Relaxed structures: Fm-3m SrTe(100) on Fd-3m Si(100)

5 cells of SrTe(100) on 8 of Si(100), with [031] along [001]; the film is strained by +2.9% and +2.9% in the plane and −0.7% along its normal. The learned potential PET-MAD placed the film on the substrate, for up to three pairs of terminations. DFT then relaxed up to 6 Å on each side of the interface, with the rest of the substrate held and the rest of the film rigid, and the same atoms of each slab alone.

The interface (16 H, 136 Si, 30 Sr and 30 Te atoms), relaxed in r2SCAN+rVV10:
212
Lattice="7.6806 7.6806 0 -7.6806 7.6806 0 0 0 56" pbc="T T F"
H -1.917 5.5 6.872
H 1.923 5.5 6.872
H -5.758 9.34 6.872
H -1.918 9.34 6.872
H 1.923 9.34 6.872
H 5.763 9.34 6.872
H -1.917 13.18 6.872
H 1.923 13.18 6.872
H -1.926 3.691 8.022
H 1.915 3.691 8.022
H -5.766 7.531 8.022
H -1.926 7.531 8.022
H 1.915 7.531 8.022
H 5.755 7.531 8.022
H -1.926 11.371 8.022
H 1.915 11.371 8.022
Si -1.92 2.223 8.246
Si 1.92 2.223 8.246
Si -5.761 6.063 8.246
Si -1.92 6.063 8.246
Si 1.92 6.063 8.246
Si 5.76 6.063 8.246
Si -1.92 9.904 8.246
Si 1.92 9.904 8.246
Si -0.001 1.895 9.537
Si -3.842 5.736 9.537
Si -0.001 5.736 9.537
Si 3.839 5.736 9.537
Si -3.842 9.576 9.537
Si -0.001 9.576 9.537
Si 3.839 9.576 9.537
Si -0.001 13.416 9.537
Si 0 3.818 10.893
Si -3.84 7.658 10.893
Si 0 7.658 10.893
Si 3.84 7.658 10.893
Si -3.84 11.499 10.893
Si 0 11.499 10.893
Si 3.84 11.498 10.893
Si 0 15.339 10.893
Si -1.92 3.842 12.249
Si 1.92 3.842 12.249
Si -5.761 7.683 12.249
Si -1.921 7.683 12.249
Si 1.92 7.683 12.249
Si 5.76 7.683 12.249
Si -1.92 11.523 12.249
Si 1.92 11.523 12.249
Si -1.92 1.92 13.604
Si 1.92 1.92 13.604
Si -5.76 5.76 13.604
Si -1.92 5.76 13.604
Si 1.92 5.76 13.604
Si 5.76 5.76 13.604
Si -1.92 9.601 13.604
Si 1.92 9.601 13.604
Si 0 1.92 14.962
Si -3.84 5.76 14.962
Si 0 5.76 14.962
Si 3.84 5.76 14.962
Si -3.84 9.601 14.962
Si 0 9.601 14.962
Si 3.84 9.601 14.962
Si 0 13.441 14.962
Si 0 0 16.319
Si -3.84 3.84 16.319
Si 0 3.84 16.319
Si 3.84 3.84 16.319
Si -3.84 7.681 16.319
Si 0 7.681 16.319
Si 3.84 7.681 16.319
Si 0 11.521 16.319
Si -1.92 3.84 17.677
Si 1.92 3.84 17.677
Si -5.76 7.681 17.677
Si -1.92 7.681 17.677
Si 1.92 7.681 17.677
Si 5.76 7.681 17.677
Si -1.92 11.521 17.677
Si 1.92 11.521 17.677
Si -1.92 1.92 19.035
Si 1.92 1.92 19.035
Si -5.76 5.76 19.035
Si -1.92 5.76 19.035
Si 1.92 5.76 19.035
Si 5.76 5.76 19.035
Si -1.92 9.601 19.035
Si 1.92 9.601 19.035
Si 0 1.92 20.393
Si -3.84 5.76 20.393
Si 0 5.76 20.393
Si 3.84 5.76 20.393
Si -3.84 9.601 20.393
Si 0 9.601 20.393
Si 3.84 9.601 20.393
Si 0 13.441 20.393
Si 0 0 21.75
Si -3.84 3.84 21.75
Si 0 3.84 21.75
Si 3.84 3.84 21.75
Si -3.84 7.681 21.75
Si 0 7.681 21.75
Si 3.84 7.681 21.75
Si 0 11.521 21.75
Si -1.92 3.84 23.108
Si 1.92 3.84 23.108
Si -5.76 7.681 23.108
Si -1.92 7.681 23.108
Si 1.92 7.681 23.108
Si 5.76 7.681 23.108
Si -1.92 11.521 23.108
Si 1.92 11.521 23.108
Si -1.92 1.92 24.466
Si 1.92 1.92 24.466
Si -5.76 5.76 24.466
Si -1.92 5.76 24.466
Si 1.92 5.76 24.466
Si 5.76 5.76 24.466
Si -1.92 9.601 24.466
Si 1.92 9.601 24.466
Si -3.838 5.707 25.784
Si 3.833 5.759 25.818
Si -3.845 9.613 25.752
Si 3.849 9.585 25.767
Si -0.007 1.927 25.887
Si 0.005 5.75 25.878
Si -0.006 9.585 25.877
Si -0.01 13.432 25.866
Si -3.828 7.675 27.01
Si 3.85 7.705 27.13
Si -3.861 11.49 27.13
Si 3.832 11.459 27.132
Si -0.007 3.847 27.311
Si -0.001 7.656 27.282
Si 7.649 7.674 27.259
Si -0.048 11.51 27.256
Si -5.664 7.632 28.431
Si -2.041 7.697 28.511
Si 1.956 11.492 28.505
Si -1.999 3.806 28.612
Si 5.676 7.643 28.595
Si 2.001 7.73 28.569
Si -2.039 11.447 28.571
Si 1.981 3.787 28.657
Si -5.232 5.756 29.702
Si -2.816 5.799 29.682
Si 2.731 5.782 29.717
Si -4.951 9.448 29.742
Si 5.112 5.678 29.846
Si -2.443 9.517 29.93
Si 1.696 9.63 29.921
Si -1.734 1.903 29.974
Te 3.828 9.75 31.59
Sr -0.237 3.706 32.041
Te -2.116 6.29 32.227
Sr 6.23 7.272 32.173
Te -5.93 8.741 32.234
Te 2.124 5.952 32.278
Sr 0.05 8.712 32.258
Sr -3.451 11.09 32.313
Sr -5.094 5.213 32.569
Te -0.376 11.88 32.632
Te -0.523 3.884 35.524
Sr 2.526 5.561 35.61
Sr -2.07 6.965 35.604
Te 5.651 7.126 35.558
Sr -6.54 8.625 35.601
Te 0.963 8.561 35.591
Sr 4.066 10.046 35.611
Te -3.537 10.174 35.604
Sr -0.515 11.69 35.736
Te -5.074 5.497 35.753
Sr -0.503 3.974 38.931
Sr -5.112 5.51 38.931
Te 2.569 5.51 38.931
Te -2.039 7.046 38.931
Sr 5.641 7.046 38.931
Te -6.648 8.582 38.931
Sr 1.033 8.582 38.931
Sr -3.575 10.118 38.931
Te 4.105 10.118 38.931
Te -0.503 11.655 38.931
Te -0.503 3.974 42.247
Te -5.112 5.51 42.247
Sr 2.569 5.51 42.247
Sr -2.039 7.046 42.247
Te 5.641 7.046 42.247
Sr -6.648 8.582 42.247
Te 1.033 8.582 42.247
Te -3.575 10.118 42.247
Sr 4.105 10.118 42.247
Sr -0.503 11.655 42.247
Te 2.57 5.514 45.532
Te -2.038 7.05 45.532
Te -6.647 8.586 45.532
Te 4.106 10.123 45.532
Te -0.502 11.659 45.532
Sr -0.495 3.979 45.572
Sr -5.103 5.515 45.572
Sr 5.65 7.051 45.572
Sr 1.042 8.588 45.572
Sr -3.567 10.124 45.572
Sr 2.574 5.511 48.763
Sr -2.034 7.047 48.763
Sr -6.643 8.583 48.763
Sr 4.11 10.119 48.763
Sr -0.498 11.655 48.763
Te -0.501 3.976 48.885
Te -5.109 5.512 48.885
Te 5.644 7.048 48.885
Te 1.035 8.584 48.885
Te -3.573 10.12 48.885

The strained slab of Fm-3m SrTe(100) alone (30 Sr and 30 Te atoms), relaxed in r2SCAN+rVV10:
60
Lattice="7.6806 7.6806 0 -7.6806 7.6806 0 0 0 30.24" pbc="T T F"
Te 2.37 5.302 6.825
Te -2.239 6.839 6.825
Te -6.847 8.375 6.825
Te 3.906 9.911 6.825
Te -0.702 11.447 6.825
Sr -0.7 3.764 6.946
Sr 5.444 6.836 6.946
Sr 0.836 8.372 6.946
Sr -3.773 9.908 6.946
Sr 2.372 12.98 6.946
Sr 2.37 5.301 10.137
Sr -2.239 6.838 10.137
Sr -6.847 8.374 10.137
Sr 3.906 9.91 10.137
Sr -0.703 11.446 10.137
Te -0.705 3.768 10.177
Te 5.44 6.84 10.177
Te 0.831 8.376 10.177
Te -3.777 9.912 10.177
Te 2.368 12.985 10.177
Sr -0.705 3.764 13.461
Te 2.368 5.3 13.461
Te -2.241 6.837 13.461
Sr 5.44 6.837 13.461
Te -6.849 8.373 13.461
Sr 0.831 8.373 13.461
Sr -3.777 9.909 13.461
Te 3.904 9.909 13.461
Te -0.705 11.445 13.461
Sr 2.368 12.981 13.461
Te -0.705 3.764 16.777
Sr 2.368 5.3 16.777
Sr -2.241 6.837 16.777
Te 5.44 6.837 16.777
Sr -6.849 8.373 16.777
Te 0.831 8.373 16.777
Te -3.777 9.909 16.777
Sr 3.904 9.909 16.777
Sr -0.705 11.445 16.777
Te 2.368 12.981 16.777
Sr -0.696 3.77 20.103
Sr -5.304 5.306 20.103
Te 2.369 5.305 20.062
Te -2.24 6.841 20.062
Sr 5.449 6.842 20.103
Te -6.848 8.377 20.062
Sr 0.84 8.378 20.103
Sr -3.768 9.914 20.103
Te 3.905 9.913 20.062
Te -0.703 11.449 20.062
Sr 2.372 5.301 23.293
Sr -2.236 6.837 23.293
Sr -6.844 8.373 23.293
Sr 3.909 9.909 23.293
Sr -0.7 11.446 23.293
Te -0.702 3.766 23.415
Te 5.442 6.839 23.415
Te 0.834 8.375 23.415
Te -3.775 9.911 23.415
Te 2.37 12.983 23.415
